Relaxed structures from a DFT study of RuCpEt(CO)2 adsorbed on amorphous HfO2 with 6.7 OH per nm²

They can include metastable forms and reference structures, such as a clean host or a free molecule. Learned potentials proposed many of the starting structures, and made any amorphous part.

A slab (C9H24Hf28O65Ru), relaxed in r2SCAN+rVV10 with the first 49 atoms held:
127
Lattice="11.0452 0 0 -0.3012 10.8186 0 0 0 34" pbc="T T F"
H 3.936 6.808 5
O 4.146 7.473 5.655
H 0.503 1.544 6.021
H 2.618 3.776 6.006
O 1.034 0.885 6.479
O 1.971 3.436 6.627
H 6.892 8.544 6.691
O 1.544 9.102 6.869
O 9.528 8.735 7.066
Hf 3.057 7.979 7.209
H 4.377 10.627 7.22
O 2.018 6.307 7.3
O 4.565 9.685 7.311
O 6.901 8.257 7.61
Hf -0.088 9.996 7.559
O 10.165 4.413 7.75
Hf 2.333 1.742 7.914
O 4.261 1.958 7.916
Hf 1.026 4.792 7.981
H 6.879 6.044 7.958
O 9.872 0.572 8.287
O 6.962 5.309 8.578
O 7.571 2.533 8.751
Hf 8.725 8.243 8.782
O 1.72 0.124 8.932
Hf 5.617 9.168 9.042
O 1.548 3.061 9.13
Hf 8.717 4.309 9.109
O 3.958 7.954 9.117
Hf 5.618 2.347 9.356
O 9.403 6.454 9.389
O 10.53 9.066 9.431
O 5.564 0.263 9.567
Hf 8.797 1.012 9.78
O 7.66 9.826 9.836
O 0.983 5.385 9.872
O 5.046 4.194 9.951
O 6.887 7.56 9.973
O 9.74 2.813 10.215
Hf 6.206 5.764 10.69
O 1.466 8.172 10.661
Hf 0.733 10.249 10.7
Hf -0.152 6.857 10.828
Hf 0.517 3.438 10.92
O 7.726 4.499 10.956
O 4.279 2.079 11.061
O 6.846 1.814 11.203
Hf 3.387 7.977 11.179
O 5.192 9.052 11.168
O 9.959 0.163 11.262
O 0.984 1.476 11.342
O 4.17 6.112 11.324
O 2.798 10.176 11.548
Hf 5.156 0.302 11.634
O 10.31 5.038 11.614
Hf 7.379 8.699 11.746
Hf 4.026 4.01 11.761
O 9.404 8.088 11.786
O 2.094 3.864 12.159
O 6.713 6.896 12.466
O 6.688 10.459 12.499
Hf 7.478 3.128 12.612
O 5.765 4.231 12.616
O 0.455 9.901 12.728
O 0.386 6.875 12.924
Hf 10.794 1.063 12.988
O -0.059 3.15 13.229
O 3.029 8.111 13.237
O 8.866 1.728 13.264
O 4.425 0.172 13.527
Hf 10.222 5.134 13.606
O 8.251 4.746 13.723
Hf 10.163 8.576 13.741
O 7.951 8.76 13.833
Hf 2.257 10.077 13.753
H 5.8 4.861 13.937
O 3.228 5.186 14.01
Hf 7.923 0.13 14.147
O 1.564 1.215 14.095
O 6.577 1.864 14.118
Hf 1.875 3.331 14.16
O 3.901 2.842 14.337
Hf 7.422 6.691 14.368
Hf 1.948 6.794 14.372
O 9.639 10.511 14.395
O 9.463 6.831 14.634
O 0.792 5.065 14.798
O 5.891 5.3 14.856
O 1.002 8.617 14.86
Hf 4.942 1.309 15.105
O 3.142 10.636 15.707
O 6.258 10.681 15.715
Hf 4.202 4.652 15.813
O 9.618 3.715 15.905
O 6.667 7.634 15.972
H 6.164 9.75 15.996
H 0.37 0.115 16.115
O 2.982 6.452 16.163
O 2.341 3.594 16.259
H 2.592 10.588 16.494
O 5.032 2.781 16.632
H 1.678 4.186 16.633
H 6.089 7.125 16.561
C 9.75 2.941 16.754
H 3.183 6.907 16.983
C 0.309 0.211 17.188
H 5.552 2.742 17.44
O 4.909 5.508 17.508
H 1.866 1.761 17.651
H 9.418 9.609 17.701
C 1.102 1.083 18.007
C 10.148 10.337 18.024
Ru 9.974 1.762 18.143
H 0.14 4.882 18.064
H 5.588 5.116 18.059
C 8.16 1.822 18.462
O 7.023 1.901 18.663
H 1.22 3.867 19.025
C 0.273 4.411 19.043
C 0.68 0.904 19.352
C 10.139 3.52 19.395
H 9.215 4.097 19.354
C 10.371 10.774 19.371
H 0.38 5.224 19.772
H 1.065 1.435 20.209
H 9.844 10.423 20.245
H 10.227 3.132 20.413

A slab (C9H24Hf28O65Ru), relaxed in r2SCAN+rVV10 with the first 49 atoms held:
127
Lattice="11.0452 0 0 -0.3012 10.8186 0 0 0 34" pbc="T T F"
H 3.936 6.808 5
O 4.146 7.473 5.655
H 0.503 1.544 6.021
H 2.618 3.776 6.006
O 1.034 0.885 6.479
O 1.971 3.436 6.627
H 6.892 8.544 6.691
O 1.544 9.102 6.869
O 9.528 8.735 7.066
Hf 3.057 7.979 7.209
H 4.377 10.627 7.22
O 2.018 6.307 7.3
O 4.565 9.685 7.311
O 6.901 8.257 7.61
Hf -0.088 9.996 7.559
O 10.165 4.413 7.75
Hf 2.333 1.742 7.914
O 4.261 1.958 7.916
Hf 1.026 4.792 7.981
H 6.879 6.044 7.958
O 9.872 0.572 8.287
O 6.962 5.309 8.578
O 7.571 2.533 8.751
Hf 8.725 8.243 8.782
O 1.72 0.124 8.932
Hf 5.617 9.168 9.042
O 1.548 3.061 9.13
Hf 8.717 4.309 9.109
O 3.958 7.954 9.117
Hf 5.618 2.347 9.356
O 9.403 6.454 9.389
O 10.53 9.066 9.431
O 5.564 0.263 9.567
Hf 8.797 1.012 9.78
O 7.66 9.826 9.836
O 0.983 5.385 9.872
O 5.046 4.194 9.951
O 6.887 7.56 9.973
O 9.74 2.813 10.215
Hf 6.206 5.764 10.69
O 1.466 8.172 10.661
Hf 0.733 10.249 10.7
Hf -0.152 6.857 10.828
Hf 0.517 3.438 10.92
O 7.726 4.499 10.956
O 4.279 2.079 11.061
O 6.846 1.814 11.203
Hf 3.387 7.977 11.179
O 5.192 9.052 11.168
O 9.963 0.162 11.257
O 0.985 1.478 11.341
O 4.171 6.112 11.328
O 2.799 10.175 11.548
Hf 5.152 0.3 11.635
O 10.299 5.037 11.594
Hf 7.379 8.695 11.748
Hf 4.023 4.005 11.764
O 9.405 8.09 11.788
O 2.087 3.87 12.166
O 6.729 6.886 12.47
O 6.686 10.458 12.493
Hf 7.476 3.127 12.612
O 5.767 4.238 12.61
O 0.454 9.905 12.728
O 0.393 6.87 12.917
Hf 10.788 1.066 12.983
O -0.071 3.155 13.229
O 3.019 8.109 13.243
O 8.859 1.724 13.25
O 4.423 0.166 13.529
Hf 10.228 5.148 13.579
Hf 10.16 8.588 13.742
O 8.28 4.705 13.78
O 7.944 8.761 13.838
Hf 2.253 10.077 13.759
H 5.789 4.87 13.925
O 3.205 5.193 14.024
Hf 7.912 0.133 14.141
O 1.555 1.221 14.092
O 6.569 1.866 14.109
Hf 1.863 3.33 14.172
O 3.895 2.848 14.315
Hf 7.424 6.687 14.381
Hf 1.935 6.796 14.382
O 9.63 10.519 14.385
O 9.465 6.837 14.617
O 0.751 5.054 14.82
O 5.879 5.309 14.844
O 0.992 8.619 14.859
Hf 4.932 1.32 15.101
O 3.125 10.655 15.708
O 6.249 10.689 15.707
Hf 4.197 4.664 15.82
H 9.488 2.408 15.961
O 6.68 7.628 15.983
H 6.152 9.764 16.005
H 0.416 0.58 16.12
O 2.967 6.456 16.174
O 2.346 3.591 16.264
H 8.937 4.896 16.361
H 2.561 10.632 16.487
O 5.033 2.797 16.618
H 1.682 4.182 16.639
H 6.106 7.119 16.576
H 10.723 3.305 16.845
C 9.696 2.934 16.901
H 7.691 3.774 16.889
H 9.28 9.653 16.918
H 3.164 6.917 16.993
C 0.218 0.286 17.14
C 8.723 4.089 17.072
H 5.499 2.72 17.456
O 4.931 5.53 17.492
C 9.957 10.198 17.558
H 5.631 5.148 18.026
H 8.775 4.535 18.068
C 0.899 0.764 18.294
H 1.713 1.475 18.297
Ru 9.777 1.442 18.457
C 7.936 1.486 18.536
O 6.782 1.536 18.627
C 10.023 10.092 18.985
C 0.314 0.123 19.437
H 9.393 9.471 19.602
C 9.862 2.811 19.696
H 0.61 0.27 20.464
O 9.947 3.634 20.497

A slab (C9H24Hf28O65Ru), relaxed in r2SCAN+rVV10 with the first 49 atoms held:
127
Lattice="11.0452 0 0 -0.3012 10.8186 0 0 0 34" pbc="T T F"
H 3.936 6.808 5
O 4.146 7.473 5.655
H 0.503 1.544 6.021
H 2.618 3.776 6.006
O 1.034 0.885 6.479
O 1.971 3.436 6.627
H 6.892 8.544 6.691
O 1.544 9.102 6.869
O 9.528 8.735 7.066
Hf 3.057 7.979 7.209
H 4.377 10.627 7.22
O 2.018 6.307 7.3
O 4.565 9.685 7.311
O 6.901 8.257 7.61
Hf -0.088 9.996 7.559
O 10.165 4.413 7.75
Hf 2.333 1.742 7.914
O 4.261 1.958 7.916
Hf 1.026 4.792 7.981
H 6.879 6.044 7.958
O 9.872 0.572 8.287
O 6.962 5.309 8.578
O 7.571 2.533 8.751
Hf 8.725 8.243 8.782
O 1.72 0.124 8.932
Hf 5.617 9.168 9.042
O 1.548 3.061 9.13
Hf 8.717 4.309 9.109
O 3.958 7.954 9.117
Hf 5.618 2.347 9.356
O 9.403 6.454 9.389
O 10.53 9.066 9.431
O 5.564 0.263 9.567
Hf 8.797 1.012 9.78
O 7.66 9.826 9.836
O 0.983 5.385 9.872
O 5.046 4.194 9.951
O 6.887 7.56 9.973
O 9.74 2.813 10.215
Hf 6.206 5.764 10.69
O 1.466 8.172 10.661
Hf 0.733 10.249 10.7
Hf -0.152 6.857 10.828
Hf 0.517 3.438 10.92
O 7.726 4.499 10.956
O 4.279 2.079 11.061
O 6.846 1.814 11.203
Hf 3.387 7.977 11.179
O 5.192 9.052 11.168
O 9.963 0.162 11.257
O 0.982 1.478 11.339
O 4.176 6.113 11.331
O 2.799 10.172 11.545
Hf 5.155 0.299 11.635
O 10.292 5.037 11.588
Hf 7.382 8.7 11.749
Hf 4.027 4.005 11.766
O 9.405 8.092 11.788
O 2.09 3.868 12.159
O 6.74 6.881 12.473
O 6.688 10.461 12.499
Hf 7.479 3.123 12.61
O 5.77 4.239 12.618
O 0.453 9.902 12.725
O 0.396 6.865 12.913
Hf 10.789 1.063 12.988
O 8.855 1.718 13.242
O -0.073 3.157 13.224
O 3.019 8.107 13.242
O 4.415 0.167 13.524
Hf 10.223 5.156 13.57
Hf 10.159 8.593 13.746
O 8.286 4.684 13.815
O 7.94 8.763 13.838
Hf 2.245 10.082 13.756
H 5.796 4.863 13.94
O 3.196 5.187 14.017
O 1.573 1.226 14.068
O 6.566 1.869 14.117
Hf 7.92 0.128 14.155
Hf 1.864 3.327 14.16
O 3.897 2.852 14.32
Hf 7.414 6.694 14.384
Hf 1.936 6.797 14.375
O 9.636 10.512 14.378
O 9.456 6.839 14.602
O 0.735 5.047 14.826
O 5.882 5.303 14.86
O 0.989 8.613 14.859
Hf 4.923 1.31 15.095
O 6.185 10.633 15.661
O 3.107 10.658 15.706
Hf 4.192 4.649 15.817
O 6.603 7.684 15.931
H 6.085 9.688 15.896
H 7.99 2.314 16.012
H 10.444 3.377 16.046
O 2.976 6.458 16.157
O 2.334 3.593 16.258
C 8.843 1.912 16.547
H 2.516 10.664 16.463
C 10.148 2.469 16.551
O 5.045 2.773 16.629
H 1.686 4.206 16.627
H 8.606 4.964 16.597
H 6.064 7.171 16.551
H 3.156 6.882 17
C 8.866 0.757 17.408
C 10.97 1.7 17.411
H 9.058 6.494 17.356
H 5.379 2.794 17.53
O 4.849 5.465 17.537
H 8.031 0.104 17.608
H 0.972 1.881 17.599
C 8.714 5.474 17.562
C 10.17 0.635 17.935
H 7.714 5.55 17.994
H 10.699 4.801 18.11
H 5.41 5.037 18.186
C 9.673 4.747 18.487
H 10.202 10.687 18.616
Ru 9.27 2.636 18.654
C 7.561 3.045 19.169
O 6.444 3.273 19.391
H 9.67 5.215 19.471
C 9.896 2.729 20.399
O 10.288 2.781 21.478

A slab (C9H24Hf28O65Ru), relaxed in r2SCAN+rVV10 with the first 49 atoms held:
127
Lattice="11.0452 0 0 -0.3012 10.8186 0 0 0 34" pbc="T T F"
H 3.936 6.808 5
O 4.146 7.473 5.655
H 0.503 1.544 6.021
H 2.618 3.776 6.006
O 1.034 0.885 6.479
O 1.971 3.436 6.627
H 6.892 8.544 6.691
O 1.544 9.102 6.869
O 9.528 8.735 7.066
Hf 3.057 7.979 7.209
H 4.377 10.627 7.22
O 2.018 6.307 7.3
O 4.565 9.685 7.311
O 6.901 8.257 7.61
Hf -0.088 9.996 7.559
O 10.165 4.413 7.75
Hf 2.333 1.742 7.914
O 4.261 1.958 7.916
Hf 1.026 4.792 7.981
H 6.879 6.044 7.958
O 9.872 0.572 8.287
O 6.962 5.309 8.578
O 7.571 2.533 8.751
Hf 8.725 8.243 8.782
O 1.72 0.124 8.932
Hf 5.617 9.168 9.042
O 1.548 3.061 9.13
Hf 8.717 4.309 9.109
O 3.958 7.954 9.117
Hf 5.618 2.347 9.356
O 9.403 6.454 9.389
O 10.53 9.066 9.431
O 5.564 0.263 9.567
Hf 8.797 1.012 9.78
O 7.66 9.826 9.836
O 0.983 5.385 9.872
O 5.046 4.194 9.951
O 6.887 7.56 9.973
O 9.74 2.813 10.215
Hf 6.206 5.764 10.69
O 1.466 8.172 10.661
Hf 0.733 10.249 10.7
Hf -0.152 6.857 10.828
Hf 0.517 3.438 10.92
O 7.726 4.499 10.956
O 4.279 2.079 11.061
O 6.846 1.814 11.203
Hf 3.387 7.977 11.179
O 5.192 9.052 11.168
O 9.977 0.161 11.245
O 0.994 1.481 11.348
O 4.173 6.112 11.329
O 2.797 10.161 11.546
Hf 5.175 0.306 11.635
O 10.3 5.038 11.596
Hf 4.022 4.003 11.756
O 9.401 8.089 11.794
Hf 7.379 8.706 11.755
O 2.087 3.872 12.166
O 6.727 6.887 12.469
O 6.687 10.46 12.519
Hf 7.477 3.122 12.615
O 5.761 4.234 12.61
O 0.455 9.895 12.73
O 0.387 6.871 12.925
Hf 10.791 1.062 12.984
O 8.858 1.717 13.216
O -0.073 3.153 13.235
O 3.017 8.106 13.246
O 4.383 0.231 13.495
Hf 10.219 5.147 13.582
Hf 2.256 10.077 13.741
O 8.274 4.694 13.799
Hf 10.147 8.585 13.754
O 7.943 8.76 13.848
H 5.788 4.843 13.934
O 3.195 5.193 14.027
O 1.562 1.22 14.107
O 6.562 1.866 14.102
Hf 7.929 0.152 14.179
Hf 1.86 3.328 14.168
O 3.889 2.858 14.355
Hf 7.404 6.684 14.371
Hf 1.927 6.797 14.381
O 9.643 10.518 14.364
O 9.445 6.825 14.622
O 0.738 5.052 14.827
O 5.875 5.284 14.853
O 0.992 8.611 14.881
Hf 4.941 1.302 15.095
O 3.197 10.574 15.675
O 6.166 10.61 15.65
Hf 4.18 4.646 15.81
O 6.57 7.637 15.928
H 6.035 9.665 15.865
O 8.633 1.529 16.236
O 2.948 6.445 16.184
O 2.31 3.603 16.269
H 10.01 9.009 16.436
H 5.996 7.119 16.513
H 2.753 10.453 16.517
H 1.351 0.937 16.556
O 5.024 2.775 16.636
H 1.649 4.227 16.592
H 8.292 9.126 16.855
H 3.201 6.902 16.99
C 9.205 0.946 17.07
C 9.297 9.033 17.263
H 1.089 9.204 17.371
H 5.486 2.786 17.475
O 4.906 5.52 17.494
H 9.155 6.902 17.458
C 1.204 0.593 17.571
H 5.644 5.193 18.01
C 0.946 10.062 18.016
C 9.394 7.768 18.088
Ru 10.173 0.019 18.3
H 10.396 7.607 18.493
C 0.92 1.419 18.705
H 0.837 2.494 18.69
H 8.692 7.77 18.925
C 0.662 10.043 19.41
C 8.371 10.599 19.363
C 0.762 0.578 19.829
H 0.63 9.172 20.044
O 7.436 10.457 20.02
H 0.53 0.899 20.833
